Relaxed surfaces of Ho3Sr2Ir4Si6Ge4 (P4/mbm)

Miller indices refer to the conventional cell with roughly a = 12.7 Å, c = 4.4 Å. A slab's termination, or an adsorbate's site, needn't be the most stable one. Unless it was free, the lattice is the bulk crystal's, which may come from another functional.

A (311) slab (32 Ge, 24 Ho, 32 Ir, 48 Si and 16 Sr atoms), relaxed in r2SCAN with the first 61 atoms held:
152
Lattice="13.4701 0 0 -4.4408 17.9231 0 0 0 27.2681" pbc="T T F"
Ir 2.745 5.025 11.439
Si 0.605 3.798 11.598
Ho 7.671 3.979 11.583
Si 6.6 6.831 11.553
Ir -1.546 9.412 11.625
Ir 7.838 14.13 11.583
Ho 0.195 6.815 11.733
Ge 6.426 9.998 11.655
Ge 1.911 0.913 11.778
Si 2.411 11.254 11.754
Sr 3.66 8.224 12.048
Si -1.894 15.56 12.013
Si 5.002 5.235 12.349
Sr -0.552 12.571 12.313
Ge 5.638 1.959 12.584
Si 0.697 9.541 12.608
Ho 2.913 13.98 12.628
Ge 10.152 10.798 12.706
Ir 4.654 11.383 12.737
Ir 8.74 6.665 12.779
Si 9.978 13.964 12.809
Ho 8.908 16.816 12.779
Si 2.503 16.997 12.763
Ir 0.363 15.77 12.923
Si 11.367 1.004 13.035
Sr 11.135 4.286 12.994
Si 10.997 7.574 12.993
Ir 0.14 1.987 13.169
Ge 3.857 0.056 13.594
Ge 8.207 8.977 13.553
Ho 3.034 2.921 13.674
Ho 7.549 11.883 13.674
Ge 2.212 5.787 13.755
Ge 6.891 14.789 13.796
Ir 5.929 3.856 14.179
Si 8.172 4.838 14.314
Sr 8.404 1.556 14.355
Ir 1.265 7.996 14.426
Si 4.101 16.192 14.355
Si 5.12 9.802 14.54
Si -0.875 6.769 14.585
Ho 6.19 6.949 14.57
Ir -3.026 12.383 14.612
Ge 4.946 12.968 14.642
Ir 6.358 17.101 14.57
Ho -1.285 9.785 14.72
Si 0.931 14.225 14.741
Ge 0.431 3.883 14.765
Si 1.066 0.608 15
Sr 2.18 11.195 15.035
Si 3.522 8.206 15.336
Sr -2.032 15.542 15.3
Ge 4.157 4.93 15.571
Si -0.783 12.512 15.595
Ho 1.433 16.951 15.616
Ge 8.672 13.768 15.693
Ir 3.174 14.354 15.724
Ho 11.868 1.864 15.766
Si 5.464 2.044 15.75
Ir 7.26 9.636 15.766
Si 8.498 16.935 15.796
Ge 0.701 17.854 7.578
Ge 10.03 8.918 7.674
Ho 10.584 6.079 8.007
Ho 1.662 15.135 7.981
Sr 6.889 13.602 8.285
Ir 4.477 15.874 8.531
Si 6.635 16.793 8.526
Ho 9.232 1.275 8.611
Ir 4.278 1.939 8.62
Ge 7.897 6.973 8.636
Si 8.185 4.065 8.692
Ir 9.356 11.001 8.75
Si 7.107 10.346 8.838
Ge -1.073 15.715 8.781
Ho 1.759 3.87 8.892
Sr 5.176 5.284 8.889
Ir -0.049 6.396 8.98
Si 3.894 8.232 8.981
Si 2.228 0.918 9.05
Sr 0.897 9.718 9.121
Si -0.388 12.896 9.231
Si 6.552 2.298 9.283
Ge 2.704 17.245 9.402
Si 2.273 6.602 9.555
Ge -1.818 7.967 9.664
Ir 6.142 8.351 9.733
Ho 4.358 11.023 9.679
Si 3.955 13.958 9.688
Ho -3.143 13.824 9.792
Ir 10.243 3.689 9.906
Si -0.999 4.486 9.887
Si -2.036 11.048 9.869
Sr 12.648 1.3 9.963
Ir 1.878 12.827 10.009
Si 8.361 15.977 10.04
Ir -2.803 16.848 10.171
Ge 9.639 6.022 10.598
Ge 0.733 14.95 10.642
Ho 9.059 8.892 10.724
Ho 0.131 17.828 10.715
Ge 3.847 2.901 10.806
Ge 8.295 11.849 10.798
Ir 7.457 0.922 11.231
Si 5.578 13.226 11.326
Si 9.712 1.852 11.369
Sr 5.391 16.512 11.401
Ir 3.304 0.819 15.901
Sr 9.715 7.273 15.947
Si 9.831 4.015 15.989
Si 9.516 10.537 16.015
Ir 12.09 4.946 16.193
Ge 2.232 2.939 16.543
Ho 1.538 5.86 16.547
Ge 6.767 11.923 16.515
Ho 6.095 14.921 16.546
Ge 0.644 8.621 16.794
Ge 5.385 17.714 16.885
Ir 4.439 6.914 17.17
Si 6.711 7.809 17.299
Ir -0.287 10.935 17.291
Si 3.919 12.748 17.27
Si 7.106 1.302 17.399
Ir 9.323 2.199 17.407
Sr 6.911 4.535 17.4
Si -2.316 9.752 17.625
Ho 4.718 9.925 17.602
Ir 9.01 15.414 17.604
Ho -2.706 12.735 17.681
Ge 3.6 15.959 17.726
Si -0.631 17.188 17.746
Ge -0.907 6.79 17.911
Si -0.421 3.461 18.023
Si 1.804 10.386 18.223
Sr 0.879 13.979 18.158
Si 3.88 4.89 18.292
Ir 1.623 17.34 18.342
Si -2.211 15.533 18.365
Sr 0.873 0.523 18.509
Ho 4.374 1.974 18.458
Ge 2.594 7.945 18.507
Si 8.035 13.444 18.508
Si 11.329 1.756 18.632
Ir 5.808 12.773 18.61
Ir 1.81 3.882 18.732
Ho 10.477 4.677 18.686
Ge 7.145 16.813 18.678
Si 8.468 7.049 18.798
Ir 10.576 7.872 18.852
Sr 8.214 10.216 19.076
Ge 5.283 14.984 19.49
Ge 1.025 6.031 19.589

A (310) slab (24 Ge, 18 Ho, 24 Ir, 36 Si and 12 Sr atoms), relaxed in r2SCAN with the first 56 atoms held:
114
Lattice="4.4654 0 0 0 40.1876 0 0 0 29.5739" pbc="T T F"
Sr 2.233 23.019 11.897
Ge 2.233 6.136 12.261
Ho 2.233 19.289 12.321
Ir 0 5.03 12.398
Ge 2.233 26.285 12.426
Ho 2.233 12.659 12.523
Si 0 2.584 12.579
Si 0 17.24 12.635
Ir 0 35.49 12.73
Sr 2.233 0.178 12.813
Ir 0 14.814 12.924
Si 0 31.234 12.883
Si 0 37.952 12.944
Ir 0 25.318 12.98
Si 0 20.954 13.154
Si 0 10.831 13.502
Ge 2.233 8.579 13.62
Ge 2.233 28.838 13.565
Ge 2.233 35.627 13.836
Ge 2.233 15.368 13.891
Si 0 33.376 13.954
Si 0 23.252 14.303
Si 0 6.254 14.512
Ir 0 18.889 14.476
Ir 0 29.393 14.532
Sr 2.233 3.841 14.644
Si 0 12.972 14.573
Ir 0 8.717 14.726
Si 0 26.967 14.821
Si 0 1.435 14.877
Ho 2.233 31.548 14.933
Ge 2.233 17.921 15.03
Ho 2.233 24.917 15.135
Ir 0 39.177 15.058
Ge 2.233 38.07 15.196
Sr 2.233 21.188 15.559
Ho 0 16.075 15.738
Ho 0 36.169 15.738
Sr 2.233 10.963 15.916
Ho 2.233 7.233 16.34
Ge 2.233 34.268 16.279
Ge 2.233 14.229 16.445
Ir 0 33.161 16.417
Ho 2.233 0.602 16.542
Si 0 30.715 16.598
Si 0 5.183 16.654
Ir 0 23.433 16.749
Sr 2.233 28.309 16.831
Ir 0 2.758 16.943
Si 0 19.178 16.902
Ir 0 13.261 16.999
Si 0 25.896 16.963
Si 0 8.898 17.172
Si 0 38.962 17.521
Ge 2.233 16.782 17.584
Ge 2.233 36.711 17.639
Sr 2.233 35.092 7.893
Ho 0 40.181 7.953
Ge 2.233 38.24 8.245
Ho 2.233 31.202 8.401
Ho 2.233 24.987 8.648
Si 0 29.269 8.657
Si 0 2.866 8.806
Ir 0 37.442 9.04
Ir 0 26.878 9.099
Ge 2.233 28.031 9.058
Si 0 33.054 9.12
Ge 2.233 0.845 9.515
Si 0 22.931 9.453
Ge 2.233 20.831 9.665
Si 0 4.894 9.879
Si 0 35.3 10.257
Sr 2.233 15.903 10.451
Si 0 18.259 10.527
Ir 0 30.979 10.46
Si 0 25.035 10.584
Ir 0 1.146 10.664
Ir 0 20.716 10.701
Si 0 38.993 10.816
Ho 2.233 3.456 10.859
Ge 2.233 10.02 10.998
Si 0 13.425 11.002
Ge 2.233 29.998 11.036
Ho 2.233 36.963 11.085
Ir 0 11.089 11.2
Sr 2.233 33.266 11.509
Ho 0 28.107 11.617
Ho 0 8.11 11.758
Ge 2.233 3.589 17.799
Si 0 21.348 17.934
Ge 2.233 23.621 17.94
Si 0 0.905 18.339
Si 0 34.534 18.3
Ir 0 6.859 18.362
Si 0 11.179 18.372
Ir 0 17.347 18.539
Ir 0 36.814 18.54
Si 0 29.505 18.693
Si 0 14.936 18.823
Sr 2.233 31.933 18.788
Ge 2.233 5.808 18.921
Ho 2.233 19.545 18.93
Ir 0 27.172 18.903
Ho 2.233 12.931 19.135
Ge 2.233 26.31 19.434
Sr 2.233 8.909 19.75
Ho 0 24.121 19.691
Ir 0 21.107 20.248
Si 0 18.769 20.445
Ge 2.233 22.164 20.479
Ir 0 11.551 20.742
Si 0 13.935 20.946
Sr 2.233 16.302 21.02
Ge 2.233 11.35 21.664

A (110) slab (16 Ge, 12 Ho, 16 Ir, 24 Si and 8 Sr atoms), relaxed in r2SCAN with the first 36 atoms held:
76
Lattice="4.4654 0 0 0 17.9724 0 0 0 32.1752" pbc="T T F"
Ge 2.233 1.458 12.331
Ho 2.233 4.493 12.343
Ge 2.233 7.528 12.331
Ge 2.233 10.321 12.454
Ge 2.233 16.638 12.454
Ir 0 2.386 12.948
Ir 0 6.6 12.948
Ir 0 10.939 13.382
Sr 2.233 13.479 13.442
Ir 0 16.02 13.382
Si 0 4.493 14.204
Si 0 0.346 14.292
Si 0 8.64 14.292
Sr 2.233 2.446 15.489
Sr 2.233 6.54 15.489
Ho 2.233 10.333 15.489
Si 0 12.195 15.489
Si 0 14.764 15.489
Ho 2.233 16.625 15.489
Si 0 0.346 16.686
Si 0 8.64 16.686
Si 0 4.493 16.774
Sr 2.233 13.479 17.536
Ir 0 10.939 17.596
Ir 0 16.02 17.596
Ir 0 2.386 18.029
Ir 0 6.6 18.029
Ge 2.233 10.321 18.524
Ge 2.233 16.638 18.524
Ge 2.233 1.458 18.647
Ho 2.233 4.493 18.635
Ge 2.233 7.528 18.647
Si 0 12.282 19.636
Si 0 14.677 19.636
Ho 0 0 19.982
Ho 0 8.986 19.982
Si 0 9.3 8.028
Si 0 13.479 8.034
Si 0 17.658 8.028
Sr 2.233 4.493 8.369
Ir 0 1.886 8.789
Ir 0 7.1 8.789
Ir 0 11.417 9.066
Ir 0 15.542 9.066
Ge 2.233 1.287 9.446
Ge 2.233 7.7 9.446
Ge 2.233 10.441 9.648
Ge 2.233 16.518 9.648
Ho 2.233 13.479 9.718
Si 0 3.32 10.667
Si 0 5.667 10.667
Ho 0 0.007 11.086
Ho 0 8.979 11.086
Si 0 12.29 11.366
Si 0 14.669 11.366
Si 0 3.294 20.315
Si 0 5.693 20.315
Ho 2.233 13.479 21.349
Ge 2.233 1.327 21.424
Ge 2.233 7.66 21.424
Ge 2.233 10.412 21.373
Ge 2.233 16.546 21.373
Ir 0 11.364 21.922
Ir 0 15.595 21.922
Ir 0 1.949 22.348
Ir 0 7.038 22.348
Sr 2.233 4.493 22.377
Si 0 13.479 23.177
Si 0 9.342 23.34
Si 0 17.617 23.34
Si 0 3.327 24.344
Si 0 5.659 24.344
Ho 2.233 1.442 24.396
Ho 2.233 7.544 24.396
Sr 2.233 11.435 24.464
Sr 2.233 15.523 24.464

A (211) slab (24 Ge, 18 Ho, 24 Ir, 36 Si and 12 Sr atoms), relaxed in r2SCAN with the first 46 atoms held:
114
Lattice="13.4701 0 0 -2.9606 15.2479 0 0 0 27.1576" pbc="T T F"
Si -0.414 10.916 11.418
Ge 9.687 4.158 11.638
Si 6.692 15.199 11.574
Ho 4.393 9.246 11.712
Ge -1.049 14.174 11.829
Si 11.459 9.194 11.885
Si 0.605 1.791 12.218
Ho 7.671 1.971 12.238
Ir 2.745 3.025 12.302
Ho 9.029 6.984 12.327
Ir 1.843 10.943 12.351
Ho 10.388 11.997 12.415
Si 3.984 12.177 12.435
Si 6.6 4.774 12.768
Ge 2.677 15.042 12.824
Ho 0.195 4.722 12.941
Ge 8.371 9.81 13.015
Si 8.406 14.017 13.08
Si 5.002 3.052 13.236
Ir 11.924 7.29 13.344
Ge 0.896 12.978 13.442
Ir -2.821 14.954 13.404
Sr 3.66 6.043 13.527
Ge 6.426 7.859 13.488
Sr 11.135 1.996 13.682
Si 2.411 9.071 13.831
Si 5.581 11.076 13.839
Ir 8.74 4.371 13.937
Ho 3.034 0.524 14.082
Ir 7.838 11.925 14.227
Si 10.997 5.22 14.326
Si 0.697 7.224 14.333
Sr 5.443 14.3 14.482
Sr -0.552 10.253 14.638
Ge 2.212 3.318 14.722
Ge 10.152 8.437 14.676
Ir 5.929 1.342 14.76
Ir 4.654 9.006 14.821
Si -1.894 13.243 14.929
Si 8.172 2.279 15.085
Ge 8.207 6.486 15.15
Ho 2.913 11.574 15.223
Ge 0.431 1.254 15.34
Si 9.978 11.522 15.397
Si 12.595 4.119 15.729
Ho 6.19 4.299 15.75
Ge 2.087 13.798 7.817
Ge 0.579 11.737 8.375
Ho 8.347 0.354 8.947
Ir 4.125 0.526 8.881
Ho -1.707 9.84 8.943
Ho 10.799 4.801 9.087
Si -0.846 14.691 9.067
Ge 4.032 12.776 9.226
Ge 9.925 7.509 9.369
Ho 1.708 2.428 9.518
Si 8.377 3.183 9.473
Si 9.877 11.683 9.708
Sr 5.235 3.755 9.878
Ge 7.94 5.573 9.883
Ge 2.485 10.762 9.877
Ir -1.352 12.555 9.888
Sr 9.577 14.905 10.135
Ir -0.022 4.847 10.152
Si 5.98 0.771 10.298
Ir 10.227 2 10.497
Si 3.964 6.59 10.541
Si 12.471 2.794 10.67
Ir 9.379 9.539 10.698
Ho 1.501 13.403 10.737
Si 2.299 4.927 10.764
Si 7.131 8.781 10.841
Sr 6.861 11.987 10.848
Sr 1.047 7.987 11.002
Ge 11.736 6.337 11.134
Ge 3.671 1.044 11.251
Ir 6.182 6.634 11.289
Ir 4.456 14.267 11.271
Ir 1.273 5.352 15.748
Ho 7.536 9.292 15.693
Ir 0.355 13.264 15.834
Ho 8.908 14.318 15.957
Si 2.502 14.554 15.994
Ge 4.127 2.06 16.283
Si 5.056 7.089 16.282
Ho -1.214 7.02 16.426
Ge 6.87 12.016 16.543
Si 9.827 1.136 16.739
Ge 2.234 0.015 16.788
Ir 12.071 1.992 16.787
Si 3.446 5.401 16.835
Ir 10.451 9.668 16.861
Ge 5.026 10.191 17.087
Sr 9.728 4.311 17.243
Sr 2.236 8.34 17.224
Si 9.488 7.513 17.299
Ir 7.193 6.806 17.419
Si 0.81 11.42 17.364
Si 4.09 13.482 17.439
Ho 1.535 3.015 17.524
Ir 6.286 14.242 17.541
Si -0.791 9.667 17.643
Ir 3.062 11.47 17.979
Sr 6.894 1.391 18.098
Ir 4.444 3.624 18.131
Ge 8.596 10.653 18.232
Sr -2.187 12.555 18.334
Si 13.119 0.701 18.39
Si 6.021 5.201 18.517
Ge 6.728 8.919 18.577
Si 8.027 13.066 18.569
Ho 1.316 13.95 18.596
Ir 1.841 0.45 19.062
Si 3.74 1.715 19.309

A (301) slab (32 Ge, 24 Ho, 32 Ir, 48 Si and 16 Sr atoms), relaxed in r2SCAN:
152
Lattice="12.7084 0 0 0 18.4651 0 0 0 27.5349" pbc="T T F"
Sr 7.888 0.8 7.788
Si 7.263 3.947 7.928
Ir 5.958 16.213 7.984
Ge 1.381 0.966 8.119
Ge 0.188 6.313 8.346
Ho 8.552 6.617 8.362
Si 8.265 15.966 8.419
Ho 12.548 3.396 8.526
Ir 9.501 3.532 8.491
Si 8.739 9.596 8.532
Ho 4.181 0.048 8.594
Sr 4.783 5.994 8.695
Ge 8.47 12.107 8.739
Si 3.908 15.491 8.7
Ir 3.077 2.924 8.855
Ge 4.237 11.939 8.866
Si 5.47 2.686 8.998
Si 4.372 9.351 9.028
Sr 11.357 11.476 9.188
Ir 6.637 8.678 9.267
Ir 0.266 8.475 9.431
Si 11.734 14.627 9.518
Si 10.595 8.39 9.694
Ir 9.418 14.261 9.653
Si 10.215 1.798 9.842
Ge 10.745 5.122 9.804
Ge 6.411 11.08 9.81
Ho 10.49 17.288 9.818
Ge 1.952 4.877 9.87
Ho 6.308 14.003 9.877
Ir 3.195 13.785 10.147
Ge 6.53 17.187 10.079
Si 2.505 8.021 10.172
Ho 2.02 10.801 10.22
Sr 1.39 16.722 10.235
Si 2.067 1.415 10.38
Ir 12.394 1.153 10.641
Si 0.821 13.455 10.574
Ir 6.065 1.012 10.745
Si 7.201 7.062 10.856
Sr 7.81 3.88 11.041
Si 8.479 0.698 11.083
Ir 9.587 6.708 11.251
Ge 8.356 15.773 11.337
Ge 12.686 3.532 11.38
Ho 8.58 9.702 11.431
Si 8.908 12.636 11.401
Ge 4.313 15.751 11.374
Si 3.81 0.19 11.456
Ho 4.071 3.351 11.46
Ho 0.008 6.546 11.54
Ge 12.346 9.6 11.518
Ir 3.085 6.229 11.66
Si 4.234 12.252 11.756
Si 5.442 5.853 12.131
Sr 4.926 9.143 12.058
Ir 6.633 11.998 12.169
Si 11.843 17.943 12.28
Ir 0.277 11.864 12.393
Si 10.61 11.497 12.648
Sr 11.223 14.723 12.594
Ir 9.445 17.544 12.686
Ge 6.478 14.357 12.834
Ho 10.475 1.99 12.921
Ge 2.069 8.206 12.924
Si 10.126 5.079 13.007
Ge 10.655 8.166 12.982
Si 2.556 11.104 13.035
Ho 2.238 14.192 13.027
Ge 6.158 1.864 13.064
Ho 6.365 17.383 13.054
Ir 3.268 17.077 13.202
Si 2.095 4.707 13.309
Sr 1.444 1.47 13.483
Si 0.883 16.676 13.598
Ir 12.399 4.37 13.676
Ir 6.045 4.215 13.859
Si 7.238 10.374 13.936
Sr 7.798 7.115 14.052
Si 8.449 3.878 14.226
Ir 9.622 9.973 14.333
Si 3.771 3.505 14.528
Ge 12.512 6.721 14.471
Ho 0.011 9.667 14.481
Ho 8.593 12.858 14.508
Si 8.911 15.946 14.5
Ge 4.301 0.419 14.553
Ge 8.423 0.379 14.611
Ho 4.12 6.595 14.614
Ge 0.124 12.693 14.701
Ir 3.091 9.506 14.848
Sr 4.869 12.328 14.941
Si 4.256 15.553 14.887
Ir 6.631 15.186 15.142
Si 5.489 9.107 15.255
Si 11.797 2.732 15.404
Ir 0.278 15.052 15.366
Sr 11.28 17.907 15.477
Si 10.588 14.798 15.779
Ir 9.439 2.356 15.875
Ho 6.363 2.038 15.995
Ge 5.991 17.45 16.017
Ho 10.425 5.234 16.075
Si 10.164 8.395 16.079
Si 2.554 14.415 16.134
Ho 2.226 17.348 16.104
Ge 6.332 5.053 16.155
Ge 2.002 11.277 16.197
Ge 10.667 11.299 16.161
Ir 3.233 1.877 16.284
Sr 1.456 4.705 16.494
Si 2.124 7.887 16.452
Si 0.847 1.522 16.679
Ir 12.419 7.573 16.79
Ir 6.04 7.432 16.894
Si 7.175 13.595 16.961
Si 8.421 7.17 17.155
Sr 7.744 10.328 17.3
Ho 8.374 16.249 17.315
Si 8.86 0.564 17.363
Ir 9.55 13.265 17.388
Ge 0.176 9.863 17.456
Ge 4.391 3.463 17.731
Ge 8.306 3.708 17.665
Si 3.861 6.787 17.693
Ho 4.136 9.762 17.717
Ho 12.662 13.047 17.658
Ge 0.057 15.97 17.725
Si 4.241 0.195 17.84
Ir 3.064 12.789 17.882
Si 5.379 12.423 18.017
Ir 6.621 0.11 18.104
Sr 5.003 15.574 18.347
Ir 0.283 18.372 18.268
Si 11.824 5.899 18.537
Si 10.726 17.699 18.507
Ir 9.431 5.661 18.68
Ge 10.591 15.111 18.669
Sr 11.137 2.591 18.84
Si 10.263 11.559 18.835
Ge 2.115 14.943 18.796
Ho 10.535 8.537 18.941
Ir 3.147 5.052 19.044
Ho 6.194 5.189 19.009
Si 2.385 17.454 19.003
Si 1.911 11.084 19.116
Ho 2.198 1.968 19.173
Ge 6.543 2.272 19.189
Ge 7.735 7.619 19.416
Si 0.909 4.638 19.607
Ir 12.312 10.837 19.551
Sr 1.534 7.785 19.747
